Relaxed surfaces of SnAu4Ag (C2)

Miller indices refer to the conventional cell with roughly a = 8.9 Å, b = 5.1 Å, c = 5.7 Å, beta = 121.6°. A slab's termination, or an adsorbate's site, needn't be the most stable one. Unless it was free, the lattice is the bulk crystal's, which may come from another functional.

A (31-1) slab (4 Ag, 16 Au and 4 Sn atoms), relaxed in r2SCAN with the first 12 atoms held:
24
Lattice="5.6384 0 0 -1.052 7.6293 0 0 0 22.9239" pbc="T T F"
Au 3.626 1.275 9.784
Au -0.469 3.826 9.76
Ag 1.066 6.387 9.787
Au 0.781 1.245 10.603
Sn 2.33 3.766 10.592
Au 3.892 6.306 10.593
Ag 4.468 2.556 12.347
Au 0.338 5.073 12.345
Au 1.881 7.623 12.321
Au 1.656 2.474 13.153
Au 3.131 5.043 13.164
Sn -0.958 7.564 13.152
Au 2.232 0.392 7.434
Ag 3.793 2.889 7.369
Au -0.323 5.36 7.402
Au 2.475 5.388 7.417
Au 1.001 2.882 7.485
Sn 5.101 0.159 7.673
Au -0.275 3.792 15.004
Ag 1.23 6.314 15.037
Au 3.749 1.191 15.203
Au 0.906 1.145 15.589
Au 4.051 6.294 15.61
Sn 2.559 3.676 15.675

A (31-1) slab (4 Ag, 16 Au and 4 Sn atoms), relaxed in r2SCAN with the first 12 atoms held:
24
Lattice="5.6384 0 0 -1.052 7.6293 0 0 0 22.9239" pbc="T T F"
Ag 3.793 2.889 6.119
Au 2.232 0.392 6.184
Au 1.001 2.882 6.235
Au -0.323 5.36 6.152
Au 2.475 5.388 6.167
Sn 5.101 0.159 6.423
Au 3.626 1.275 8.534
Au -0.469 3.826 8.51
Ag 1.066 6.387 8.537
Sn 2.33 3.766 9.342
Au 3.892 6.306 9.343
Au 0.781 1.245 9.353
Au 2.936 0.007 11.071
Au 0.302 5.11 11.149
Ag 4.534 2.554 11.242
Au 1.727 2.538 11.84
Au 3.112 5.04 11.826
Sn -0.943 7.57 11.881
Ag 1.34 6.294 13.809
Au -0.096 3.767 13.902
Au 3.877 1.14 13.966
Au 1.045 1.121 14.277
Au 4.17 6.234 14.317
Sn 2.742 3.652 14.378

A (31-1) slab (4 Ag, 16 Au and 4 Sn atoms), relaxed in r2SCAN with the first 12 atoms held:
24
Lattice="5.6384 0 0 -1.052 7.6293 0 0 0 22.9239" pbc="T T F"
Sn 2.559 3.676 5.999
Au 0.906 1.145 6.085
Au 4.051 6.294 6.063
Au 3.749 1.191 6.471
Ag 1.23 6.314 6.637
Au -0.275 3.792 6.67
Au 1.656 2.474 8.521
Au 3.131 5.043 8.51
Sn -0.958 7.564 8.522
Ag 4.468 2.556 9.327
Au 0.338 5.073 9.329
Au 1.881 7.623 9.353
Au 0.839 1.259 11.189
Sn 2.291 3.746 11.16
Au 3.869 6.357 11.2
Au 3.687 1.257 11.792
Au 5.093 3.829 11.797
Ag 1.035 6.347 11.831
Sn 5.1 0.12 14.001
Au 1.01 2.853 14.069
Au 2.246 0.361 14.17
Au -0.325 5.311 14.227
Au 2.47 5.347 14.214
Ag 3.806 2.844 14.255

A (31-1) slab with CO2H added as an adsorbate (8 Ag, 32 Au, 1 C, 1 H, 2 O and 8 Sn atoms), relaxed in r2SCAN with the first 24 atoms held:
52
Lattice="4.5864 7.6293 0 -6.6904 7.6293 0 0 0 22.9239" pbc="T T F"
Ag -1.846 2.889 6.119
Ag -2.898 10.518 6.119
Au 1.001 2.882 6.235
Au -3.163 5.388 6.167
Au -0.323 5.36 6.152
Au 2.475 5.388 6.167
Au -4.459 8.021 6.184
Au 1.18 8.021 6.184
Au -0.051 10.511 6.235
Au -1.375 12.989 6.152
Sn -1.589 7.789 6.423
Sn 4.049 7.789 6.423
Au -0.469 3.826 8.51
Ag -4.573 6.387 8.537
Ag 1.066 6.387 8.537
Au -3.065 8.905 8.534
Au 2.574 8.905 8.534
Au -1.521 11.455 8.51
Au -1.747 6.306 9.343
Sn -4.36 11.395 9.342
Sn 1.278 11.395 9.342
Au -2.799 13.935 9.343
Au -5.909 8.875 9.353
Au -0.271 8.875 9.353
Au 0.323 5.106 11.122
Au -3.768 7.636 11.084
Au 1.895 7.623 11.074
Au -0.751 12.766 11.136
Ag -1.145 2.552 11.187
Ag -2.213 10.173 11.154
Au -5.035 10.122 11.733
Au 0.629 10.171 11.792
Au -2.52 5.042 11.859
Sn -0.98 7.584 11.851
Au -3.58 12.636 11.966
Sn -2.059 15.188 11.969
Ag -4.4 6.445 13.738
Ag 1.215 6.417 13.72
Au -1.41 11.48 13.68
Au -0.335 3.93 13.825
Au 2.671 8.966 13.911
Au -1.615 6.414 14.324
Au -5.79 8.949 14.32
Au -2.945 8.899 14.32
Au -0.172 8.897 14.26
Sn -3.187 3.766 14.37
Sn -4.263 11.305 14.398
Au -2.628 14.092 14.472
C -3.11 13.231 16.325
O -3.778 12.192 16.458
H -2.22 14.596 17.246
O -2.716 13.796 17.464

A (31-1) slab with CO2H added as an adsorbate (8 Ag, 32 Au, 1 C, 1 H, 2 O and 8 Sn atoms), relaxed in r2SCAN with the first 24 atoms held:
52
Lattice="4.5864 7.6293 0 -6.6904 7.6293 0 0 0 22.9239" pbc="T T F"
Ag -1.846 2.889 6.119
Ag -2.898 10.518 6.119
Au 1.001 2.882 6.235
Au -3.163 5.388 6.167
Au -0.323 5.36 6.152
Au 2.475 5.388 6.167
Au -4.459 8.021 6.184
Au 1.18 8.021 6.184
Au -0.051 10.511 6.235
Au -1.375 12.989 6.152
Sn -1.589 7.789 6.423
Sn 4.049 7.789 6.423
Au -0.469 3.826 8.51
Ag -4.573 6.387 8.537
Ag 1.066 6.387 8.537
Au -3.065 8.905 8.534
Au 2.574 8.905 8.534
Au -1.521 11.455 8.51
Au -1.747 6.306 9.343
Sn -4.36 11.395 9.342
Sn 1.278 11.395 9.342
Au -2.799 13.935 9.343
Au -5.909 8.875 9.353
Au -0.271 8.875 9.353
Au -3.723 7.614 11.047
Au 0.276 5.099 11.124
Au 1.919 7.602 11.062
Au -0.755 12.705 11.099
Ag -1.136 2.537 11.181
Ag -2.168 10.173 11.197
Au -2.573 4.948 11.775
Au -4.991 10.124 11.8
Au -3.58 12.618 11.786
Sn -6.538 7.555 11.857
Sn -0.94 7.575 11.909
Au 0.631 10.004 11.959
Ag -4.363 6.256 13.743
Ag 1.291 6.273 13.668
Au -2.833 8.711 13.82
Au 2.871 8.717 13.85
Au -1.193 11.374 13.819
Au -0.088 3.707 13.86
Au -1.581 6.101 14.213
Sn -2.907 3.595 14.342
Au -5.639 8.716 14.28
Sn -3.962 11.227 14.334
Au -2.571 13.812 14.259
Au 0.037 8.796 14.465
C -0.185 7.965 16.345
O -0.785 6.933 16.586
O 0.388 8.671 17.334
H 0.207 8.192 18.163

A (31-1) slab (8 Ag, 32 Au and 8 Sn atoms), relaxed in r2SCAN with the first 24 atoms held:
48
Lattice="4.5864 7.6293 0 -6.6904 7.6293 0 0 0 22.9239" pbc="T T F"
Ag -1.846 2.889 6.119
Ag -2.898 10.518 6.119
Au 1.001 2.882 6.235
Au -3.163 5.388 6.167
Au -0.323 5.36 6.152
Au 2.475 5.388 6.167
Au -4.459 8.021 6.184
Au 1.18 8.021 6.184
Au -0.051 10.511 6.235
Au -1.375 12.989 6.152
Sn -1.589 7.789 6.423
Sn 4.049 7.789 6.423
Au -0.469 3.826 8.51
Ag -4.573 6.387 8.537
Ag 1.066 6.387 8.537
Au -3.065 8.905 8.534
Au 2.574 8.905 8.534
Au -1.521 11.455 8.51
Au -1.747 6.306 9.343
Sn -4.36 11.395 9.342
Sn 1.278 11.395 9.342
Au -2.799 13.935 9.343
Au -5.909 8.875 9.353
Au -0.271 8.875 9.353
Au -3.73 7.609 11.086
Au 1.908 7.61 11.086
Au 0.328 5.082 11.15
Au -0.724 12.712 11.151
Ag -1.087 2.536 11.255
Ag -2.139 10.164 11.252
Au -2.492 5.009 11.796
Au -4.949 10.124 11.81
Au 0.688 10.125 11.81
Au -3.543 12.638 11.795
Sn -6.554 7.541 11.87
Sn -0.915 7.54 11.87
Ag -4.198 6.213 13.828
Ag 1.44 6.212 13.83
Au 0.037 3.69 13.962
Au -2.704 8.665 13.994
Au 2.934 8.663 13.993
Au -1.015 11.318 13.958
Sn -2.761 3.56 14.298
Au -1.357 6.139 14.291
Au -5.536 8.666 14.256
Au 0.102 8.665 14.257
Sn -3.814 11.19 14.298
Au -2.41 13.768 14.291

A (31-1) slab with CO2H added as an adsorbate (8 Ag, 32 Au, 1 C, 1 H, 2 O and 8 Sn atoms), relaxed in r2SCAN with the first 24 atoms held:
52
Lattice="4.5864 7.6293 0 -6.6904 7.6293 0 0 0 22.9239" pbc="T T F"
Ag -1.846 2.889 6.119
Ag -2.898 10.518 6.119
Au 1.001 2.882 6.235
Au -3.163 5.388 6.167
Au -0.323 5.36 6.152
Au 2.475 5.388 6.167
Au -4.459 8.021 6.184
Au 1.18 8.021 6.184
Au -0.051 10.511 6.235
Au -1.375 12.989 6.152
Sn -1.589 7.789 6.423
Sn 4.049 7.789 6.423
Au -0.469 3.826 8.51
Ag -4.573 6.387 8.537
Ag 1.066 6.387 8.537
Au -3.065 8.905 8.534
Au 2.574 8.905 8.534
Au -1.521 11.455 8.51
Au -1.747 6.306 9.343
Sn -4.36 11.395 9.342
Sn 1.278 11.395 9.342
Au -2.799 13.935 9.343
Au -5.909 8.875 9.353
Au -0.271 8.875 9.353
Au 0.308 5.126 11.139
Au -3.755 7.63 11.07
Au 1.862 7.642 11.082
Au -0.738 12.74 11.136
Ag -1.151 2.54 11.168
Ag -2.191 10.183 11.207
Au -5.008 10.173 11.797
Au 0.621 10.158 11.75
Au -3.571 12.676 11.846
Au -2.524 5.013 11.901
Sn -6.618 7.586 11.857
Sn -1.007 7.55 11.964
Au -0.32 3.83 13.725
Ag -4.41 6.39 13.745
Ag 1.241 6.425 13.744
Au -2.935 8.917 13.916
Au -1.317 11.539 13.856
Au 2.708 8.901 14.236
Au -5.781 8.87 14.262
Au -0.121 8.938 14.273
Sn -4.169 11.373 14.347
Au -2.654 14.021 14.323
Au -1.592 6.383 14.364
Sn -3.121 3.73 14.488
O -2.989 4.058 16.614
O -1.772 5.972 16.627
C -2.374 5.031 17.164
H -2.399 5.009 18.265

A (31-1) slab with CO2H added as an adsorbate (8 Ag, 32 Au, 1 C, 1 H, 2 O and 8 Sn atoms), relaxed in r2SCAN with the first 24 atoms held:
52
Lattice="4.5864 7.6293 0 -6.6904 7.6293 0 0 0 22.9239" pbc="T T F"
Ag -1.846 2.889 6.119
Ag -2.898 10.518 6.119
Au 1.001 2.882 6.235
Au -3.163 5.388 6.167
Au -0.323 5.36 6.152
Au 2.475 5.388 6.167
Au -4.459 8.021 6.184
Au 1.18 8.021 6.184
Au -0.051 10.511 6.235
Au -1.375 12.989 6.152
Sn -1.589 7.789 6.423
Sn 4.049 7.789 6.423
Au -0.469 3.826 8.51
Ag -4.573 6.387 8.537
Ag 1.066 6.387 8.537
Au -3.065 8.905 8.534
Au 2.574 8.905 8.534
Au -1.521 11.455 8.51
Au -1.747 6.306 9.343
Sn -4.36 11.395 9.342
Sn 1.278 11.395 9.342
Au -2.799 13.935 9.343
Au -5.909 8.875 9.353
Au -0.271 8.875 9.353
Au 0.287 5.089 11.123
Au -3.752 7.62 11.063
Au 1.903 7.642 11.09
Ag -1.115 2.538 11.224
Ag -2.175 10.203 11.183
Au -0.781 12.753 11.167
Au -3.62 12.666 11.741
Au -2.544 5.006 11.797
Sn -0.937 7.561 11.84
Au 0.632 10.148 11.833
Au -4.966 10.129 11.891
Sn -6.564 7.601 11.967
Au -0.11 3.766 13.833
Ag 1.274 6.246 13.783
Ag -4.371 6.259 13.76
Au -2.896 8.782 13.839
Au 2.714 8.71 13.915
Au -1.195 11.332 13.949
Sn -2.922 3.631 14.333
Au -1.553 6.223 14.266
Au -0.104 8.705 14.268
Au -2.625 13.745 14.295
Au -5.772 8.698 14.354
Sn -4.004 11.25 14.516
O -5.537 9.115 16.63
O -4.223 10.964 16.634
C -4.902 10.026 17.176
H -4.903 10.06 18.277

A (31-1) slab (8 Ag, 32 Au and 8 Sn atoms), relaxed in r2SCAN with the first 24 atoms held:
48
Lattice="4.5864 7.6293 0 -6.6904 7.6293 0 0 0 22.9239" pbc="T T F"
Sn -3.08 3.676 5.999
Sn -4.132 11.306 5.999
Au -1.587 6.294 6.063
Au -5.785 8.775 6.085
Au -0.146 8.775 6.085
Au -2.639 13.923 6.063
Au -2.941 8.821 6.471
Au 2.697 8.821 6.471
Ag -4.409 6.314 6.637
Ag 1.23 6.314 6.637
Au -0.275 3.792 6.67
Au -1.327 11.421 6.67
Au -2.507 5.043 8.51
Sn -6.596 7.564 8.522
Sn -0.958 7.564 8.522
Au -5.035 10.104 8.521
Au 0.604 10.104 8.521
Au -3.559 12.672 8.51
Ag -1.17 2.556 9.327
Au 0.338 5.073 9.329
Ag -2.222 10.185 9.327
Au -0.714 12.703 9.329
Au -3.757 7.623 9.353
Au 1.881 7.623 9.353
Sn -4.394 11.403 11.119
Sn 1.245 11.402 11.121
Au -1.795 6.385 11.207
Au -5.872 8.911 11.197
Au -0.233 8.911 11.195
Au -2.847 14.014 11.207
Au -0.543 3.858 11.779
Ag -4.625 6.373 11.823
Ag 1.013 6.374 11.825
Au -3.022 8.918 11.783
Au 2.617 8.917 11.784
Au -1.596 11.487 11.779
Sn -1.624 7.851 14.032
Sn 4.014 7.852 14.035
Au 0.967 2.93 14.086
Au -4.485 8.062 14.14
Au 1.154 8.062 14.143
Au -0.086 10.559 14.084
Ag -1.881 2.926 14.223
Au -3.209 5.426 14.207
Au -0.371 5.393 14.205
Au 2.429 5.426 14.208
Ag -2.932 10.556 14.223
Au -1.424 13.023 14.203
